Relaxed surfaces of Ca5Ga2Sb6 (Pbam)

Miller indices refer to the conventional cell with roughly a = 12.1 Å, b = 14.1 Å, c = 4.5 Å. A slab's termination, or an adsorbate's site, needn't be the most stable one. Unless it was free, the lattice is the bulk crystal's, which may come from another functional.

A (110) slab (20 Ca, 8 Ga and 24 Sb atoms), relaxed in r2SCAN:
52
Lattice="4.4567 0 0 0 18.561 0 0 0 32.6366" pbc="T T F"
Sb 2.228 12.283 7.874
Ga 2.228 0.578 8.054
Sb 2.228 3.146 8.116
Sb 0 17.724 8.418
Ca 0 10.014 8.575
Ca 0 5.495 8.685
Ca 0 14.406 8.911
Sb 2.228 7.719 9.245
Ca 0 2.007 10.262
Ga 2.228 12.262 10.542
Sb 2.228 14.946 11.215
Ca 0 7.923 11.598
Sb 0 11.09 11.641
Ca 0 17.181 11.629
Sb 0 4.726 11.909
Sb 2.228 0.805 12.342
Ga 2.228 3.441 12.787
Ca 0 13.825 13.145
Sb 2.228 8.142 13.971
Ca 0 1.341 14.57
Ca 0 6.039 14.832
Ca 0 10.308 14.844
Sb 0 16.57 14.837
Sb 2.228 12.772 15.221
Sb 2.228 3.823 15.603
Ga 2.228 15.502 15.991
Ga 2.228 8.255 16.646
Sb 2.228 1.373 17.033
Sb 2.228 10.985 17.416
Sb 0 7.187 17.799
Ca 0 13.449 17.793
Ca 0 17.718 17.805
Ca 0 3.855 18.066
Sb 2.228 15.615 18.665
Ca 0 9.932 19.491
Ga 2.228 1.755 19.849
Sb 2.228 4.391 20.295
Sb 0 0.47 20.728
Ca 0 6.576 21.007
Sb 0 12.667 20.996
Ca 0 15.834 21.038
Sb 2.228 8.811 21.422
Ga 2.228 11.495 22.095
Ca 0 3.189 22.375
Sb 2.228 16.038 23.392
Ca 0 9.351 23.726
Ca 0 18.262 23.951
Ca 0 13.743 24.062
Sb 0 6.033 24.219
Sb 2.228 2.05 24.521
Ga 2.228 4.618 24.583
Sb 2.228 11.474 24.762

A (041) slab (40 Ca, 16 Ga and 48 Sb atoms), relaxed in r2SCAN:
104
Lattice="12.1237 0 0 0 22.7008 0 0 0 25.1881" pbc="T T F"
Sb 7.957 9.447 7.584
Sb 10.228 20.797 7.584
Ga 10.122 0.655 8.037
Sb 4.117 6.834 8.045
Ga 8.063 12.005 8.037
Sb 1.945 18.184 8.045
Sb 11.871 6.833 8.056
Sb 6.314 18.183 8.056
Ca 4.866 9.843 8.321
Ca 1.196 21.194 8.321
Ca 11.068 9.878 8.375
Ca 7.117 21.228 8.375
Ca 10.139 4.204 8.545
Ca 8.047 15.554 8.545
Sb 7.934 1.864 8.617
Ca 5.921 4.326 8.577
Sb 10.251 13.214 8.617
Ca 0.141 15.676 8.577
Sb 0.34 1.866 8.669
Sb 5.722 13.216 8.669
Ca 1.914 4.801 9.049
Ca 4.148 16.151 9.049
Sb 1.965 10.566 9.155
Sb 4.097 21.916 9.155
Ga 1.922 7.927 9.302
Ga 4.139 19.278 9.302
Ga 8.136 8.725 10.205
Ga 10.05 20.075 10.205
Sb 8.015 5.996 10.28
Sb 10.171 17.347 10.28
Sb 4.158 3.413 10.959
Sb 1.903 14.763 10.959
Ca 6.009 0.806 11.126
Sb 11.876 3.402 11.056
Ca 4.896 6.568 11.113
Ca 11.05 6.662 11.139
Ca 0.053 12.157 11.126
Sb 6.31 14.753 11.056
Ca 1.165 17.919 11.113
Ca 7.136 18.012 11.139
Ca 9.981 0.762 11.228
Ca 8.205 12.113 11.228
Ca 2.208 0.858 11.26
Ca 3.854 12.208 11.26
Sb 5.807 9.631 11.449
Sb 0.255 20.982 11.449
Sb 10.233 9.699 11.547
Sb 7.953 21.049 11.547
Sb 1.932 7.119 12.032
Sb 4.13 18.47 12.032
Ga 2.076 4.449 12.347
Ga 3.986 15.8 12.347
Ga 8.138 5.103 12.841
Ga 10.048 16.453 12.841
Sb 7.994 2.433 13.156
Sb 10.192 13.783 13.156
Sb 1.891 11.203 13.642
Sb 4.171 22.554 13.642
Sb 6.317 11.271 13.739
Sb 11.869 22.621 13.739
Ca 8.27 8.694 13.928
Ca 9.915 20.045 13.928
Ca 4.988 2.89 14.049
Ca 3.919 8.79 13.961
Ca 1.074 14.24 14.049
Ca 2.143 20.14 13.961
Ca 10.958 2.984 14.075
Sb 5.814 6.15 14.132
Ca 12.071 8.746 14.062
Ca 7.227 14.334 14.075
Sb 0.248 17.5 14.132
Ca 6.114 20.096 14.062
Sb 10.22 6.139 14.229
Sb 7.965 17.49 14.229
Sb 1.953 3.556 14.908
Sb 4.109 14.906 14.908
Ga 2.074 0.827 14.983
Ga 3.988 12.177 14.983
Ga 7.984 1.625 15.886
Ga 10.201 12.975 15.886
Sb 10.159 10.337 16.033
Sb 8.027 21.687 16.033
Ca 7.975 4.751 16.139
Ca 10.21 16.102 16.139
Sb 6.402 7.686 16.519
Sb 11.784 19.036 16.519
Ca 11.983 5.226 16.611
Ca 4.077 5.348 16.643
Sb 1.872 7.688 16.571
Ca 6.203 16.576 16.611
Ca 1.985 16.698 16.643
Sb 4.19 19.038 16.571
Ca 1.055 11.024 16.813
Ca 5.006 22.375 16.813
Ca 7.258 11.059 16.867
Ca 10.928 22.409 16.867
Sb 5.809 2.719 17.132
Sb 10.179 2.718 17.143
Sb 0.252 14.069 17.132
Sb 8.006 14.069 17.143
Ga 4.061 8.897 17.151
Ga 2.001 20.247 17.151
Sb 1.895 0.105 17.604
Sb 4.166 11.456 17.604

A (010) slab (20 Ca, 8 Ga and 24 Sb atoms), relaxed in r2SCAN:
52
Lattice="8.9135 0 0 0 12.1237 0 0 0 29.0744" pbc="T T F"
Ca 0 0.067 7.833
Ca 4.457 4.011 8.271
Ca 0 4.089 8.253
Sb 2.208 1.883 8.818
Sb 6.706 1.883 8.818
Sb 2.238 6.18 8.791
Sb 6.675 6.18 8.791
Sb 4.457 10.146 9.947
Sb 0 10.159 10.098
Ga 2.192 4.124 10.535
Ga 6.721 4.124 10.535
Ca 4.457 1.016 10.853
Ca 0 7.102 10.906
Ca 4.457 7.112 10.894
Ca 0 1.146 11.087
Ga 2.293 9.988 11.551
Ga 6.62 9.988 11.551
Sb 4.457 3.969 12.06
Sb 0 4.064 12.157
Sb 2.253 0.239 13.15
Sb 6.66 0.239 13.15
Sb 2.227 7.891 13.204
Sb 6.687 7.891 13.204
Ca 0 10.011 14.229
Ca 4.457 10.001 14.202
Ca 4.457 6.024 14.491
Ca 0 6.1 14.583
Ca 4.457 2.113 14.845
Ca 0 2.123 14.872
Sb 2.23 4.233 15.87
Sb 6.683 4.233 15.87
Sb 2.203 11.885 15.924
Sb 6.71 11.885 15.924
Sb 4.457 8.06 16.917
Sb 0 8.155 17.014
Ga 2.163 2.136 17.524
Ga 6.75 2.136 17.524
Ca 4.457 10.978 17.987
Ca 0 5.012 18.18
Ca 4.457 5.021 18.169
Ca 0 11.108 18.222
Ga 2.265 7.999 18.54
Ga 6.649 7.999 18.54
Sb 4.457 1.965 18.976
Sb 0 1.978 19.127
Sb 2.218 5.943 20.283
Sb 6.695 5.943 20.283
Sb 2.249 10.241 20.257
Sb 6.664 10.241 20.257
Ca 4.457 8.035 20.821
Ca 0 8.112 20.804
Ca 4.457 12.057 21.241

A (120) slab (40 Ca, 16 Ga and 48 Sb atoms), relaxed in r2SCAN:
104
Lattice="8.9135 0 0 0 28.0261 0 0 0 27.1795" pbc="T T F"
Sb 0 8.66 7.637
Sb 4.457 8.683 7.631
Ca 0 0.207 7.82
Ca 0 22.327 8.309
Ca 4.457 22.335 8.304
Sb 2.228 13.121 8.437
Sb 6.686 13.121 8.437
Sb 0 25.238 8.627
Sb 4.457 25.27 8.583
Ga 2.232 8.477 9.117
Ga 6.682 8.477 9.117
Ca 0 15.217 9.102
Ca 4.457 15.212 9.111
Sb 2.232 5.649 9.343
Sb 6.682 5.649 9.343
Sb 2.222 1.091 9.602
Sb 6.692 1.091 9.602
Ca 0 11.164 9.764
Ca 4.457 11.169 9.767
Ga 2.278 24.351 9.933
Ga 6.635 24.351 9.933
Ca 4.457 3.373 9.967
Ca 0 3.422 10.108
Sb 2.224 21.542 10.191
Sb 6.689 21.542 10.191
Sb 2.224 16.996 10.531
Sb 6.689 16.996 10.531
Ca 4.457 19.168 10.545
Ca 0 19.185 10.618
Ca 4.457 27.376 10.918
Ga 2.226 13.936 10.97
Ga 6.687 13.936 10.97
Ca 0 27.336 11.158
Ca 0 7.25 11.303
Ca 4.457 7.248 11.306
Sb 2.229 9.549 11.564
Sb 6.685 9.549 11.564
Sb 2.239 4.781 12.061
Sb 6.675 4.781 12.061
Ga 2.198 2.012 12.154
Ga 6.716 2.012 12.154
Sb 0 13.441 12.419
Sb 4.457 13.445 12.419
Ca 0 22.794 12.432
Ca 4.457 22.826 12.378
Sb 2.247 25.454 12.47
Sb 6.666 25.454 12.47
Ca 0 16.512 12.88
Ca 4.457 16.514 12.873
Sb 4.457 1.233 13.475
Sb 0 1.253 13.579
Ca 0 10.487 13.589
Ca 4.457 10.491 13.59
Sb 4.457 19.725 13.6
Sb 0 19.746 13.705
Ca 0 4.464 14.307
Ca 4.457 4.466 14.3
Sb 2.209 23.551 14.71
Sb 6.704 23.551 14.71
Ca 4.457 26.21 14.747
Sb 0 7.533 14.761
Sb 4.457 7.537 14.76
Ca 0 26.178 14.802
Ga 2.259 18.966 15.025
Ga 6.655 18.966 15.025
Sb 2.218 16.197 15.118
Sb 6.695 16.197 15.118
Sb 2.228 11.429 15.616
Sb 6.686 11.429 15.616
Ca 0 13.73 15.873
Ca 4.457 13.729 15.876
Ca 4.457 21.669 16.021
Ga 2.231 7.042 16.209
Ga 6.683 7.042 16.209
Ca 0 21.628 16.261
Ca 0 1.81 16.634
Ca 4.457 1.793 16.561
Sb 2.233 3.982 16.648
Sb 6.681 3.982 16.648
Sb 2.233 27.462 16.989
Sb 6.681 27.462 16.989
Ca 4.457 17.557 17.071
Ca 0 17.605 17.213
Ga 2.178 24.653 17.247
Ga 6.735 24.653 17.247
Ca 0 9.81 17.412
Ca 4.457 9.814 17.415
Sb 2.235 19.888 17.577
Sb 6.678 19.888 17.577
Sb 2.225 15.33 17.836
Sb 6.689 15.33 17.836
Ca 0 5.766 18.069
Ca 4.457 5.761 18.078
Ga 2.225 12.501 18.062
Ga 6.689 12.501 18.062
Sb 0 23.734 18.597
Sb 4.457 23.767 18.553
Sb 2.229 7.857 18.742
Sb 6.684 7.857 18.742
Ca 0 26.669 18.875
Ca 4.457 26.678 18.87
Ca 4.457 20.771 19.359
Sb 0 12.296 19.548
Sb 4.457 12.318 19.543

A (120) slab (40 Ca, 16 Ga and 48 Sb atoms), relaxed in r2SCAN:
104
Lattice="8.9135 0 0 0 28.0261 0 0 0 27.1795" pbc="T T F"
Sb 0 8.758 7.649
Sb 4.457 8.774 7.644
Ca 0 0.207 7.663
Sb 4.457 25.247 8.229
Ca 0 22.283 8.268
Ca 4.457 22.288 8.252
Sb 0 25.217 8.291
Sb 2.228 13.199 8.537
Sb 6.685 13.199 8.537
Ga 2.231 8.483 9.114
Ga 6.682 8.483 9.114
Ca 0 15.299 9.159
Ca 4.457 15.295 9.167
Sb 2.231 5.659 9.268
Sb 6.682 5.659 9.268
Sb 2.226 1.075 9.466
Sb 6.688 1.075 9.466
Ga 2.284 24.455 9.7
Ga 6.63 24.455 9.7
Ca 0 11.236 9.814
Ca 4.457 11.239 9.816
Ca 4.457 3.311 9.874
Ca 0 3.359 10.019
Sb 2.227 21.601 10.168
Sb 6.687 21.601 10.168
Sb 2.224 17.037 10.643
Sb 6.689 17.037 10.643
Ca 0 19.287 10.724
Ca 4.457 19.269 10.651
Ca 4.457 27.235 10.741
Ca 0 27.208 10.991
Ga 2.226 14.073 11.063
Ga 6.687 14.073 11.063
Ca 0 7.255 11.279
Ca 4.457 7.253 11.281
Sb 2.229 9.551 11.568
Sb 6.685 9.551 11.568
Ga 2.201 1.95 12.022
Ga 6.712 1.95 12.022
Sb 2.239 4.758 11.957
Sb 6.674 4.758 11.957
Sb 2.245 25.346 12.266
Sb 6.668 25.346 12.266
Sb 0 13.47 12.485
Sb 4.457 13.473 12.485
Ca 0 22.877 12.53
Ca 4.457 22.886 12.464
Ca 0 16.558 12.967
Ca 4.457 16.558 12.961
Sb 4.457 1.187 13.34
Sb 0 1.211 13.441
Ca 0 10.488 13.59
Ca 4.457 10.49 13.59
Sb 4.457 19.768 13.739
Sb 0 19.791 13.839
Ca 0 4.42 14.219
Ca 4.457 4.42 14.212
Ca 4.457 26.127 14.65
Sb 0 7.506 14.695
Sb 4.457 7.509 14.695
Ca 0 26.118 14.716
Sb 2.211 23.658 14.913
Sb 6.702 23.658 14.913
Sb 2.218 16.22 15.222
Sb 6.696 16.22 15.222
Ga 2.256 19.029 15.158
Ga 6.658 19.029 15.158
Sb 2.228 11.427 15.612
Sb 6.686 11.427 15.612
Ca 0 13.726 15.898
Ca 4.457 13.723 15.901
Ga 2.231 6.905 16.117
Ga 6.683 6.905 16.117
Ca 4.457 21.797 16.189
Ca 0 21.769 16.438
Ca 0 1.71 16.528
Ca 4.457 1.691 16.455
Sb 2.233 3.941 16.536
Sb 6.681 3.941 16.536
Sb 2.23 27.403 17.012
Sb 6.683 27.403 17.012
Ca 4.457 17.619 17.161
Ca 0 17.667 17.305
Ca 0 9.739 17.363
Ca 4.457 9.742 17.365
Ga 2.173 24.549 17.48
Ga 6.74 24.549 17.48
Sb 2.231 19.903 17.713
Sb 6.682 19.903 17.713
Sb 2.225 15.319 17.912
Sb 6.688 15.319 17.912
Ca 0 5.683 18.012
Ca 4.457 5.679 18.021
Ga 2.225 12.495 18.066
Ga 6.688 12.495 18.066
Sb 2.229 7.78 18.643
Sb 6.685 7.78 18.643
Sb 4.457 23.787 18.889
Ca 0 26.716 18.927
Ca 4.457 26.721 18.911
Sb 0 23.757 18.951
Sb 0 12.204 19.535
Sb 4.457 12.22 19.531
Ca 4.457 20.772 19.517
